Relaxed structures from a DFT study of Cl substituting for Al at the (101)[010] symmetric tilt grain boundary in θ-CuAl2

They can include metastable forms and reference structures, such as a clean host or a free molecule. Learned potentials proposed many of the starting structures, and made any amorphous part.

A periodic cell (Al111ClCu56), relaxed in r2SCAN with the first 28 atoms held:
168
Lattice="9.0021 -3.8423 0 6.0014 7.6847 0 0 0 26.5595" pbc="T T T"
Cu 6.043 -1.487 0
Al 4.078 0.1 0
Al 10.079 0.101 0
Al 1.006 0.968 0
Al 7.007 0.969 0
Cu 3.042 2.355 0
Cu 9.043 2.356 0
Al 7.079 3.943 0
Al 13.08 3.943 0
Al 4.006 4.811 0
Al 10.007 4.811 0
Cu 6.042 6.198 0
Al 8.067 -1.391 1.569
Al 5.066 2.451 1.569
Al 11.068 2.452 1.569
Al 8.067 6.294 1.569
Cu 8.968 -3.787 1.955
Cu 5.968 0.055 1.955
Cu 11.969 0.055 1.955
Cu 8.968 3.897 1.955
Cu 8.968 -3.787 24.604
Cu 5.968 0.055 24.604
Cu 11.969 0.055 24.604
Cu 8.968 3.897 24.604
Al 8.067 -1.391 24.991
Al 5.066 2.451 24.991
Al 11.068 2.452 24.991
Al 8.067 6.294 24.991
Al 2.098 1.59 2.363
Al 8.1 1.59 2.363
Al 5.097 5.432 2.363
Al 11.102 5.43 2.365
Al 3.964 0.083 3.497
Al 9.965 0.084 3.498
Al 6.963 3.924 3.494
Al 12.967 3.92 3.496
Cu 8.998 -2.251 3.806
Cu 6.003 1.589 3.81
Cu 12.001 1.587 3.809
Cu 8.997 5.433 3.802
Al 6.956 -0.758 4.173
Al 3.96 3.087 4.17
Al 9.956 3.086 4.17
Al 6.953 6.927 4.171
Al 2.048 1.593 5.35
Al 8.051 1.591 5.363
Al 5.046 5.435 5.359
Al 11.043 5.43 5.353
Cu 2.998 -0.761 5.683
Cu 9.007 -0.758 5.691
Cu 6.006 3.088 5.69
Cu 11.998 3.084 5.686
Al 8.042 -3.099 6.025
Al 5.05 0.742 6.029
Al 11.052 0.742 6.035
Al 8.056 4.582 6.028
Al 6.963 -0.752 7.218
Al 3.969 3.093 7.219
Al 9.96 3.086 7.237
Al 6.96 6.937 7.215
Cu 3.004 0.747 7.549
Cu 9.006 0.752 7.568
Cu 6.014 4.594 7.559
Cu 12.003 4.588 7.554
Al 3.954 -1.605 7.893
Al 9.967 -1.593 7.9
Al 12.97 2.248 7.886
Al 6.98 2.256 7.902
Al 5.054 0.741 9.042
Al 8.053 -3.098 9.068
Al 11.06 0.742 9.074
Al 8.058 4.591 9.097
Cu 6.008 -1.604 9.437
Cu 3.026 2.26 9.423
Cu 6.015 6.098 9.432
Cu 9.014 2.241 9.478
Al 2.056 -0.072 9.746
Al 8.052 -0.108 9.754
Al 5.061 3.758 9.755
Al 11.051 3.768 9.765
Al 3.923 -1.57 10.921
Al 9.971 -1.592 10.896
Al 6.908 2.256 10.897
Al 12.958 2.276 10.895
Cu 6.002 -0.047 11.26
Cu 3.063 3.797 11.316
Cu 9.032 3.804 11.336
Cu 6.065 7.648 11.299
Al 4.014 1.411 11.615
Al 10.171 1.585 11.612
Al 7.032 5.361 11.643
Al 7.016 -2.415 11.663
Cu 9.056 -2.369 13.28
Al 5.227 -1.065 13.284
Al 1.987 -0.1 13.319
Cl 8.772 0.625 13.284
Cu 5.947 1.458 13.285
Cu 12.061 1.515 13.284
Al 2.222 2.701 13.282
Al 14.051 2.933 13.281
Al 7.683 3.238 13.281
Al 4.955 3.768 13.292
Al 10.947 3.751 13.288
Cu 9.065 5.391 13.284
Al 7.028 -2.404 14.905
Al 7.017 5.346 14.925
Al 4.004 1.399 14.95
Al 10.168 1.58 14.953
Cu 9.03 3.802 15.23
Cu 6.001 -0.046 15.309
Cu 3.059 3.796 15.252
Cu 6.059 7.645 15.267
Al 3.924 -1.569 15.643
Al 9.968 -1.593 15.664
Al 6.907 2.257 15.67
Al 12.957 2.279 15.664
Al 2.053 -0.068 16.811
Al 8.051 -0.115 16.808
Al 5.058 3.759 16.807
Al 11.05 3.77 16.797
Cu 6.008 -1.605 17.128
Cu 9.013 2.24 17.087
Cu 3.024 2.259 17.142
Cu 6.014 6.098 17.132
Al 8.051 -3.096 17.498
Al 5.05 0.742 17.524
Al 11.057 0.738 17.489
Al 8.058 4.59 17.469
Al 3.959 -1.604 18.672
Al 9.968 -1.594 18.666
Al 12.973 2.246 18.68
Al 6.979 2.254 18.662
Cu 3.002 0.745 19.011
Cu 9.005 0.75 18.994
Cu 6.014 4.595 19.004
Cu 12.003 4.585 19.009
Al 6.966 -0.752 19.343
Al 3.974 3.088 19.345
Al 9.961 3.087 19.328
Al 6.963 6.937 19.347
Al 8.04 -3.096 20.538
Al 5.051 0.739 20.532
Al 11.048 0.742 20.527
Al 8.055 4.582 20.532
Cu 2.999 -0.758 20.88
Cu 9.008 -0.757 20.872
Cu 6.008 3.088 20.872
Cu 11.998 3.084 20.879
Al 2.046 1.593 21.209
Al 8.046 1.588 21.198
Al 5.045 5.433 21.203
Al 11.042 5.43 21.209
Al 6.959 -0.756 22.387
Al 3.965 3.085 22.395
Al 9.958 3.084 22.392
Al 6.956 6.93 22.388
Cu 8.998 -2.25 22.756
Cu 6.003 1.589 22.75
Cu 12.001 1.586 22.752
Cu 8.997 5.433 22.758
Al 3.969 0.084 23.063
Al 9.964 0.083 23.066
Al 6.964 3.924 23.069
Al 12.966 3.921 23.07
Al 2.098 1.59 24.198
Al 8.098 1.589 24.199
Al 5.101 5.425 24.198
Al 11.101 5.431 24.199

A periodic cell (Al111ClCu56), relaxed in r2SCAN with the first 28 atoms held:
168
Lattice="9.0021 -3.8423 0 6.0014 7.6847 0 0 0 26.5595" pbc="T T T"
Cu 6.043 -1.487 0
Al 4.078 0.1 0
Al 10.079 0.101 0
Al 1.006 0.968 0
Al 7.007 0.969 0
Cu 3.042 2.355 0
Cu 9.043 2.356 0
Al 7.079 3.943 0
Al 13.08 3.943 0
Al 4.006 4.811 0
Al 10.007 4.811 0
Cu 6.042 6.198 0
Al 8.067 -1.391 1.569
Al 5.066 2.451 1.569
Al 11.068 2.452 1.569
Al 8.067 6.294 1.569
Cu 8.968 -3.787 1.955
Cu 5.968 0.055 1.955
Cu 11.969 0.055 1.955
Cu 8.968 3.897 1.955
Cu 8.968 -3.787 24.604
Cu 5.968 0.055 24.604
Cu 11.969 0.055 24.604
Cu 8.968 3.897 24.604
Al 8.067 -1.391 24.991
Al 5.066 2.451 24.991
Al 11.068 2.452 24.991
Al 8.067 6.294 24.991
Al 2.091 1.595 2.365
Al 8.097 1.591 2.367
Al 5.092 5.436 2.365
Al 11.098 5.434 2.365
Al 3.962 0.085 3.492
Al 9.96 0.082 3.498
Al 6.959 3.926 3.49
Al 12.961 3.922 3.497
Cu 8.991 -2.251 3.808
Cu 5.996 1.592 3.805
Cu 11.993 1.589 3.809
Cu 8.993 5.437 3.803
Al 6.947 -0.758 4.171
Al 3.949 3.086 4.169
Al 9.947 3.087 4.172
Al 6.947 6.929 4.17
Al 2.037 1.594 5.347
Al 8.035 1.592 5.357
Al 5.029 5.441 5.353
Al 11.038 5.429 5.355
Cu 2.996 -0.751 5.68
Cu 8.991 -0.755 5.695
Cu 5.991 3.09 5.685
Cu 11.984 3.081 5.691
Al 8.03 -3.101 6.029
Al 5.053 0.739 6.028
Al 11.035 0.741 6.039
Al 8.031 4.596 6.025
Al 6.951 -0.765 7.233
Al 3.943 3.094 7.216
Al 9.93 3.091 7.22
Al 6.955 6.934 7.219
Cu 3.002 0.747 7.549
Cu 5.969 4.612 7.542
Cu 8.996 0.759 7.569
Cu 11.989 4.567 7.567
Al 3.95 -1.605 7.878
Al 9.972 -1.588 7.888
Al 12.898 2.211 7.911
Al 6.942 2.263 7.889
Al 8.014 4.617 9.048
Al 8.04 -3.075 9.078
Al 5.056 0.725 9.065
Al 10.963 0.749 9.251
Cu 5.983 -1.625 9.441
Cu 3.018 2.247 9.425
Cu 8.956 2.278 9.434
Cu 5.953 6.103 9.429
Al 2.012 -0.07 9.742
Al 5.056 3.737 9.731
Al 8.051 -0.108 9.751
Al 10.991 3.721 9.78
Al 3.888 -1.576 10.872
Al 9.951 -1.596 10.905
Al 6.91 2.222 10.877
Al 12.878 2.207 10.944
Cu 6.033 -0.094 11.31
Cu 3.137 3.714 11.341
Cu 8.956 3.848 11.267
Cu 6.029 7.634 11.293
Al 3.961 1.338 11.627
Al 6.947 5.329 11.628
Al 6.933 -2.497 11.659
Cl 9.241 1.033 13.006
Cu 8.997 -2.375 13.286
Al 4.878 -0.899 13.284
Al 7.575 -0.412 13.298
Al 1.926 -0.124 13.31
Cu 5.916 1.474 13.281
Cu 12.116 1.487 13.292
Al 2.168 2.699 13.281
Al 14.038 2.94 13.289
Al 7.667 3.202 13.255
Al 11.023 3.811 13.284
Cu 8.975 5.319 13.255
Al 4.934 3.727 13.354
Al 6.936 -2.515 14.911
Al 3.968 1.362 14.946
Al 6.975 5.298 14.932
Al 10.317 1.691 15.031
Cu 9.028 3.819 15.229
Cu 6.053 -0.078 15.253
Cu 3.065 3.771 15.257
Cu 6.077 7.63 15.276
Al 6.936 2.239 15.643
Al 3.925 -1.587 15.693
Al 9.961 -1.591 15.653
Al 12.999 2.248 15.685
Al 2.062 -0.071 16.821
Al 8.076 -0.116 16.802
Al 5.09 3.738 16.804
Al 11.079 3.776 16.81
Cu 6.03 -1.597 17.131
Cu 3.049 2.245 17.14
Cu 9.034 2.245 17.078
Cu 6.035 6.093 17.144
Al 8.076 -3.084 17.482
Al 5.084 0.741 17.496
Al 11.096 0.724 17.521
Al 8.075 4.593 17.485
Al 3.987 -1.6 18.677
Al 9.992 -1.6 18.669
Al 6.998 2.249 18.655
Al 13.003 2.246 18.687
Cu 3.029 0.746 19.014
Cu 9.03 0.753 18.988
Cu 6.035 4.585 19.009
Cu 12.028 4.585 19.008
Al 6.985 -0.748 19.339
Al 3.996 3.084 19.35
Al 9.979 3.09 19.33
Al 6.986 6.93 19.349
Al 8.063 -3.101 20.535
Al 5.07 0.74 20.534
Al 11.063 0.743 20.529
Al 8.072 4.58 20.535
Cu 3.019 -0.759 20.878
Cu 9.021 -0.758 20.868
Cu 6.023 3.081 20.877
Cu 12.019 3.084 20.878
Al 2.059 1.589 21.213
Al 8.062 1.585 21.196
Al 5.062 5.429 21.209
Al 11.058 5.426 21.21
Al 6.971 -0.755 22.387
Al 3.974 3.084 22.396
Al 9.969 3.086 22.391
Al 6.969 6.93 22.391
Cu 9.008 -2.251 22.755
Cu 6.014 1.588 22.755
Cu 12.01 1.587 22.752
Cu 9.008 5.432 22.757
Al 3.973 0.085 23.064
Al 9.972 0.083 23.063
Al 6.969 3.926 23.069
Al 12.972 3.925 23.07
Al 2.105 1.586 24.199
Al 8.107 1.585 24.201
Al 5.105 5.426 24.201
Al 11.107 5.426 24.2

A periodic cell (Al111ClCu56), relaxed in r2SCAN with the first 28 atoms held:
168
Lattice="9.0021 -3.8423 0 6.0014 7.6847 0 0 0 26.5595" pbc="T T T"
Cu 6.043 -1.487 0
Al 4.078 0.1 0
Al 10.079 0.101 0
Al 1.006 0.968 0
Al 7.007 0.969 0
Cu 3.042 2.355 0
Cu 9.043 2.356 0
Al 7.079 3.943 0
Al 13.08 3.943 0
Al 4.006 4.811 0
Al 10.007 4.811 0
Cu 6.042 6.198 0
Al 8.067 -1.391 1.569
Al 5.066 2.451 1.569
Al 11.068 2.452 1.569
Al 8.067 6.294 1.569
Cu 8.968 -3.787 1.955
Cu 5.968 0.055 1.955
Cu 11.969 0.055 1.955
Cu 8.968 3.897 1.955
Cu 8.968 -3.787 24.604
Cu 5.968 0.055 24.604
Cu 11.969 0.055 24.604
Cu 8.968 3.897 24.604
Al 8.067 -1.391 24.991
Al 5.066 2.451 24.991
Al 11.068 2.452 24.991
Al 8.067 6.294 24.991
Al 2.105 1.588 2.362
Al 8.101 1.592 2.369
Al 5.108 5.428 2.362
Al 11.103 5.432 2.366
Al 3.969 0.083 3.506
Al 9.973 0.086 3.495
Al 6.97 3.924 3.498
Al 12.974 3.925 3.484
Cu 9.008 -2.244 3.8
Cu 6.002 1.589 3.815
Cu 12.014 1.59 3.801
Cu 9.004 5.432 3.808
Al 6.96 -0.759 4.182
Al 3.957 3.079 4.176
Al 9.974 3.088 4.155
Al 6.967 6.933 4.164
Al 8.067 1.589 5.347
Al 2.052 1.589 5.363
Al 5.057 5.428 5.357
Al 11.053 5.434 5.368
Cu 3.002 -0.758 5.697
Cu 9.009 -0.751 5.691
Cu 6.02 3.075 5.698
Cu 12.025 3.091 5.678
Al 8.041 -3.084 6.007
Al 5.083 0.709 6.044
Al 11.08 0.734 6.01
Al 8.054 4.592 6.04
Al 3.984 3.06 7.221
Al 9.987 3.09 7.183
Al 6.953 6.958 7.229
Al 7.024 -0.738 7.341
Cu 9.063 0.776 7.535
Cu 3.029 0.742 7.573
Cu 6.019 4.593 7.559
Cu 12.01 4.598 7.565
Al 3.957 -1.617 7.905
Al 9.966 -1.6 7.885
Al 6.985 2.231 7.899
Al 12.998 2.271 7.881
Al 11.113 0.778 9.02
Al 8.054 -3.088 9.079
Al 5.068 0.729 9.097
Al 8.028 4.608 9.102
Cu 9.006 2.31 9.391
Cu 6.011 6.109 9.449
Cu 5.966 -1.649 9.484
Cu 2.993 2.237 9.463
Al 4.951 3.837 9.706
Al 2.073 -0.138 9.752
Al 11.032 3.738 9.76
Cl 8.459 0.025 10.837
Al 3.904 -1.647 10.948
Al 12.942 2.259 10.914
Al 10.014 -1.71 10.954
Al 6.72 2.436 11.007
Cu 5.949 -0.064 11.303
Cu 3.021 3.776 11.332
Cu 8.967 3.758 11.321
Cu 6.032 7.628 11.332
Al 10.229 1.669 11.633
Al 6.828 -2.621 11.725
Al 3.931 1.367 11.749
Al 6.958 5.252 11.728
Cu 8.94 -2.367 13.307
Al 5.076 -1.035 13.31
Al 11.006 -0.98 13.312
Cu 6.006 1.419 13.305
Cu 12.018 1.461 13.319
Al 8.113 2.722 13.298
Al 14.075 2.81 13.308
Al 4.965 3.695 13.315
Cu 8.98 5.305 13.296
Al 1.925 -0.121 13.363
Al 10.958 3.742 13.518
Al 8.002 -0.128 13.857
Al 6.931 -2.514 14.934
Al 3.944 1.383 14.873
Al 10.008 1.405 14.913
Al 6.947 5.206 14.885
Cu 5.963 -0.071 15.325
Cu 3.044 3.767 15.271
Cu 9.011 3.774 15.267
Cu 6.04 7.615 15.273
Al 3.893 -1.606 15.662
Al 9.907 -1.608 15.682
Al 6.884 2.259 15.666
Al 12.91 2.253 15.669
Al 2.035 -0.097 16.812
Al 8.018 -0.101 16.815
Al 11.026 3.749 16.808
Al 5.032 3.755 16.807
Cu 3 2.239 17.124
Cu 8.994 2.241 17.122
Cu 6.001 6.083 17.124
Cu 5.986 -1.611 17.151
Al 8.039 -3.103 17.495
Al 5.033 0.748 17.515
Al 11.046 0.744 17.49
Al 8.042 4.588 17.485
Al 3.944 -1.609 18.678
Al 9.957 -1.605 18.67
Al 6.961 2.245 18.675
Al 12.959 2.241 18.675
Cu 2.992 0.742 19.004
Cu 8.995 0.738 18.995
Cu 5.997 4.587 19.002
Cu 11.991 4.577 19.013
Al 3.957 3.084 19.342
Al 9.948 3.081 19.348
Al 6.953 6.925 19.346
Al 6.948 -0.762 19.355
Al 8.04 -3.105 20.534
Al 5.039 0.741 20.53
Al 11.041 0.736 20.53
Al 8.041 4.58 20.534
Cu 2.992 -0.759 20.878
Cu 8.997 -0.762 20.872
Cu 5.994 3.084 20.875
Cu 11.995 3.077 20.879
Al 2.038 1.589 21.209
Al 8.038 1.587 21.201
Al 5.039 5.427 21.209
Al 11.035 5.425 21.21
Al 6.954 -0.758 22.391
Al 3.953 3.08 22.392
Al 9.95 3.08 22.391
Al 6.951 6.925 22.391
Cu 8.994 -2.254 22.755
Cu 5.995 1.587 22.753
Cu 11.995 1.585 22.755
Cu 8.995 5.431 22.758
Al 3.96 0.082 23.069
Al 9.96 0.08 23.067
Al 6.96 3.923 23.068
Al 12.961 3.918 23.072
Al 2.095 1.588 24.199
Al 8.096 1.588 24.197
Al 5.098 5.428 24.199
Al 11.099 5.429 24.197

A periodic cell (Al111ClCu56), relaxed in r2SCAN with the first 28 atoms held:
168
Lattice="9.0021 -3.8423 0 6.0014 7.6847 0 0 0 26.5595" pbc="T T T"
Cu 6.043 -1.487 0
Al 4.078 0.1 0
Al 10.079 0.101 0
Al 1.006 0.968 0
Al 7.007 0.969 0
Cu 3.042 2.355 0
Cu 9.043 2.356 0
Al 7.079 3.943 0
Al 13.08 3.943 0
Al 4.006 4.811 0
Al 10.007 4.811 0
Cu 6.042 6.198 0
Al 8.067 -1.391 1.569
Al 5.066 2.451 1.569
Al 11.068 2.452 1.569
Al 8.067 6.294 1.569
Cu 8.968 -3.787 1.955
Cu 5.968 0.055 1.955
Cu 11.969 0.055 1.955
Cu 8.968 3.897 1.955
Cu 8.968 -3.787 24.604
Cu 5.968 0.055 24.604
Cu 11.969 0.055 24.604
Cu 8.968 3.897 24.604
Al 8.067 -1.391 24.991
Al 5.066 2.451 24.991
Al 11.068 2.452 24.991
Al 8.067 6.294 24.991
Al 2.1 1.591 2.365
Al 8.101 1.588 2.362
Al 5.1 5.431 2.365
Al 11.1 5.433 2.363
Al 3.965 0.082 3.5
Al 9.966 0.082 3.498
Al 6.968 3.922 3.495
Al 12.969 3.927 3.496
Cu 9.006 -2.254 3.812
Cu 6.002 1.587 3.809
Cu 12.001 1.589 3.808
Cu 9.001 5.433 3.804
Al 6.961 -0.759 4.167
Al 3.955 3.082 4.17
Al 9.957 3.087 4.171
Al 6.962 6.928 4.17
Al 8.051 1.591 5.35
Al 5.056 5.432 5.345
Al 2.05 1.587 5.366
Al 11.048 5.435 5.351
Cu 3.006 -0.757 5.694
Cu 9.008 -0.761 5.695
Cu 6 3.084 5.684
Cu 12.01 3.088 5.683
Al 8.063 -3.105 6.035
Al 5.045 0.747 6.033
Al 11.059 0.743 6.034
Al 8.05 4.585 6.026
Al 6.958 -0.749 7.204
Al 3.957 3.082 7.239
Al 9.965 3.09 7.214
Al 6.97 6.923 7.226
Cu 9.015 0.751 7.548
Cu 3 0.753 7.58
Cu 6.01 4.583 7.555
Cu 12.017 4.59 7.551
Al 3.955 -1.609 7.894
Al 9.971 -1.588 7.916
Al 6.98 2.244 7.88
Al 12.976 2.243 7.875
Al 5.068 0.726 9.027
Al 8.059 -3.097 9.083
Al 11.065 0.754 9.08
Al 8.056 4.587 9.09
Cu 6.001 -1.596 9.422
Cu 9.028 2.231 9.436
Cu 6.001 6.085 9.441
Cu 2.983 2.247 9.497
Al 8.016 -0.083 9.717
Al 5.051 3.766 9.741
Al 11.026 3.768 9.739
Al 2.027 -0.095 9.773
Al 3.898 -1.602 10.914
Al 6.98 2.239 10.882
Al 12.888 2.254 10.87
Al 9.86 -1.55 10.953
Cu 6.027 -0.08 11.311
Cu 9.052 3.748 11.303
Cu 3.024 3.829 11.325
Cu 6.006 7.604 11.322
Al 4.32 1.7 11.496
Al 6.898 -2.504 11.602
Al 6.885 5.101 11.641
Al 9.935 1.309 11.698
Cu 8.8 -2.411 13.284
Al 5.141 -1.136 13.283
Al 1.469 -0.571 13.296
Al 7.976 -0.138 13.284
Cl 2.762 1.222 13.281
Cu 11.915 1.448 13.282
Cu 6.053 1.463 13.283
Al 8.097 2.789 13.281
Al 13.783 2.951 13.285
Al 10.907 3.68 13.301
Al 4.918 3.8 13.285
Cu 8.985 5.262 13.284
Al 9.934 1.304 14.87
Al 6.874 5.089 14.928
Al 6.894 -2.507 14.967
Al 4.313 1.697 15.066
Cu 3.02 3.829 15.24
Cu 6.025 -0.077 15.256
Cu 9.045 3.747 15.265
Cu 6.001 7.606 15.251
Al 3.893 -1.598 15.649
Al 9.864 -1.543 15.6
Al 6.978 2.24 15.677
Al 12.886 2.255 15.698
Al 2.022 -0.095 16.787
Al 8.02 -0.088 16.844
Al 5.047 3.768 16.822
Al 11.023 3.77 16.821
Cu 5.998 -1.593 17.143
Cu 2.983 2.248 17.068
Cu 9.024 2.231 17.129
Cu 5.998 6.086 17.128
Al 8.054 -3.096 17.485
Al 5.062 0.726 17.534
Al 11.058 0.754 17.483
Al 8.049 4.585 17.477
Al 9.969 -1.588 18.647
Al 3.954 -1.606 18.672
Al 6.981 2.247 18.686
Al 12.973 2.245 18.688
Cu 2.996 0.754 18.98
Cu 9.012 0.751 19.016
Cu 6.005 4.583 19.009
Cu 12.011 4.591 19.012
Al 3.954 3.086 19.327
Al 9.967 3.089 19.348
Al 6.967 6.928 19.335
Al 6.962 -0.753 19.361
Al 8.058 -3.105 20.528
Al 5.04 0.746 20.529
Al 11.058 0.744 20.529
Al 8.046 4.587 20.535
Cu 3.002 -0.754 20.868
Cu 9.008 -0.76 20.87
Cu 5.998 3.086 20.88
Cu 12.007 3.09 20.879
Al 2.042 1.585 21.191
Al 8.046 1.591 21.212
Al 5.045 5.431 21.215
Al 11.047 5.438 21.213
Al 6.964 -0.76 22.398
Al 3.953 3.084 22.39
Al 9.957 3.09 22.389
Al 6.959 6.929 22.386
Cu 9.006 -2.254 22.75
Cu 5.998 1.587 22.752
Cu 11.997 1.59 22.754
Cu 8.997 5.434 22.756
Al 3.964 0.08 23.064
Al 9.967 0.079 23.066
Al 6.964 3.923 23.074
Al 12.971 3.928 23.064
Al 2.098 1.59 24.198
Al 8.101 1.585 24.198
Al 5.096 5.431 24.2
Al 11.1 5.431 24.196

A periodic cell (Al111ClCu56), relaxed in r2SCAN with the first 28 atoms held:
168
Lattice="9.0021 -3.8423 0 6.0014 7.6847 0 0 0 26.5595" pbc="T T T"
Cu 6.043 -1.487 0
Al 4.078 0.1 0
Al 10.079 0.101 0
Al 1.006 0.968 0
Al 7.007 0.969 0
Cu 3.042 2.355 0
Cu 9.043 2.356 0
Al 7.079 3.943 0
Al 13.08 3.943 0
Al 4.006 4.811 0
Al 10.007 4.811 0
Cu 6.042 6.198 0
Al 8.067 -1.391 1.569
Al 5.066 2.451 1.569
Al 11.068 2.452 1.569
Al 8.067 6.294 1.569
Cu 8.968 -3.787 1.955
Cu 5.968 0.055 1.955
Cu 11.969 0.055 1.955
Cu 8.968 3.897 1.955
Cu 8.968 -3.787 24.604
Cu 5.968 0.055 24.604
Cu 11.969 0.055 24.604
Cu 8.968 3.897 24.604
Al 8.067 -1.391 24.991
Al 5.066 2.451 24.991
Al 11.068 2.452 24.991
Al 8.067 6.294 24.991
Al 2.102 1.593 2.363
Al 8.109 1.59 2.359
Al 5.107 5.434 2.358
Al 11.106 5.434 2.361
Al 3.975 0.097 3.492
Al 9.977 0.094 3.499
Al 6.979 3.939 3.49
Al 12.982 3.938 3.498
Cu 9.014 -2.241 3.805
Cu 6.017 1.606 3.794
Cu 12.017 1.602 3.802
Cu 9.014 5.446 3.801
Al 6.977 -0.74 4.166
Al 3.975 3.098 4.172
Al 9.976 3.102 4.17
Al 6.98 6.947 4.164
Al 5.068 5.449 5.345
Al 11.061 5.447 5.347
Al 2.064 1.609 5.362
Al 8.072 1.598 5.351
Cu 3.025 -0.733 5.683
Cu 9.029 -0.742 5.693
Cu 6.039 3.103 5.679
Cu 12.031 3.109 5.68
Al 8.085 -3.083 6.039
Al 5.061 0.771 6.001
Al 11.07 0.763 6.016
Al 8.086 4.61 6.022
Al 6.956 -0.747 7.156
Al 4.004 3.119 7.192
Al 9.993 3.112 7.207
Al 7.013 6.957 7.224
Cu 6.056 4.635 7.539
Cu 3.046 0.777 7.568
Cu 9.052 0.763 7.574
Cu 12.036 4.617 7.558
Al 3.986 -1.568 7.894
Al 10.008 -1.579 7.909
Al 6.993 2.29 7.878
Al 13.043 2.306 7.871
Al 5.068 0.783 9.046
Al 11.17 0.803 9.013
Al 8.097 -3.067 9.107
Al 8.072 4.64 9.092
Cu 3.07 2.328 9.424
Cu 9.033 2.31 9.423
Cu 6.038 -1.598 9.468
Cu 6.066 6.134 9.451
Al 7.834 0.088 9.603
Al 5.111 3.797 9.689
Al 11.059 3.789 9.737
Al 1.981 0.08 9.786
Al 3.86 -1.562 10.9
Al 6.886 2.289 10.943
Al 12.988 2.27 10.869
Cu 5.949 -0.06 11.293
Cu 9.015 3.803 11.329
Cl 9.259 -0.441 11.393
Cu 3.277 3.798 11.354
Cu 6.013 7.624 11.367
Al 3.938 1.365 11.64
Al 10.311 1.714 11.555
Al 6.841 -2.593 11.738
Al 6.919 5.207 11.715
Al 2.154 2.636 13.225
Al 5.053 -1.035 13.291
Al 1.872 -0.139 13.286
Cu 6.014 1.399 13.285
Cu 11.973 1.404 13.318
Al 8.107 2.74 13.298
Al 14.04 2.762 13.31
Cu 8.96 5.312 13.294
Cu 8.884 -2.458 13.412
Al 4.986 3.671 13.465
Al 10.93 3.718 13.496
Al 7.951 -0.155 13.875
Al 3.923 1.311 14.912
Al 9.966 1.37 14.907
Al 6.934 5.197 14.886
Al 6.885 -2.542 14.952
Cu 5.932 -0.089 15.331
Cu 3.008 3.707 15.256
Cu 8.994 3.773 15.272
Cu 5.986 7.546 15.32
Al 9.865 -1.621 15.612
Al 3.871 -1.613 15.657
Al 6.869 2.24 15.655
Al 12.868 2.196 15.667
Al 1.996 -0.124 16.819
Al 7.998 -0.12 16.822
Al 4.998 3.715 16.814
Al 11.006 3.725 16.804
Cu 2.947 2.215 17.13
Cu 8.97 2.226 17.12
Cu 5.966 6.044 17.15
Cu 5.962 -1.627 17.156
Al 8.017 -3.123 17.508
Al 5.001 0.733 17.519
Al 11.015 0.717 17.47
Al 8.015 4.568 17.491
Al 3.919 -1.625 18.686
Al 9.926 -1.621 18.672
Al 6.934 2.222 18.672
Al 12.921 2.21 18.683
Cu 2.966 0.723 19.009
Cu 8.976 0.727 18.996
Cu 5.966 4.56 19.009
Cu 11.967 4.559 19.012
Al 9.926 3.069 19.347
Al 6.93 -0.777 19.358
Al 3.929 3.059 19.35
Al 6.93 6.901 19.36
Al 8.022 -3.112 20.533
Al 5.022 0.726 20.533
Al 11.024 0.73 20.531
Al 8.024 4.568 20.538
Cu 2.976 -0.771 20.884
Cu 8.983 -0.768 20.874
Cu 5.984 3.069 20.88
Cu 11.978 3.07 20.882
Al 2.027 1.581 21.209
Al 8.03 1.578 21.205
Al 5.025 5.415 21.214
Al 11.028 5.421 21.214
Al 6.943 -0.768 22.394
Al 3.942 3.07 22.394
Al 9.942 3.071 22.397
Al 6.941 6.915 22.394
Cu 8.985 -2.26 22.754
Cu 5.987 1.579 22.754
Cu 11.988 1.578 22.755
Cu 8.989 5.423 22.76
Al 3.952 0.074 23.072
Al 9.952 0.076 23.07
Al 6.954 3.915 23.069
Al 12.953 3.913 23.073
Al 2.09 1.588 24.2
Al 8.092 1.587 24.198
Al 5.095 5.427 24.196
Al 11.096 5.429 24.201
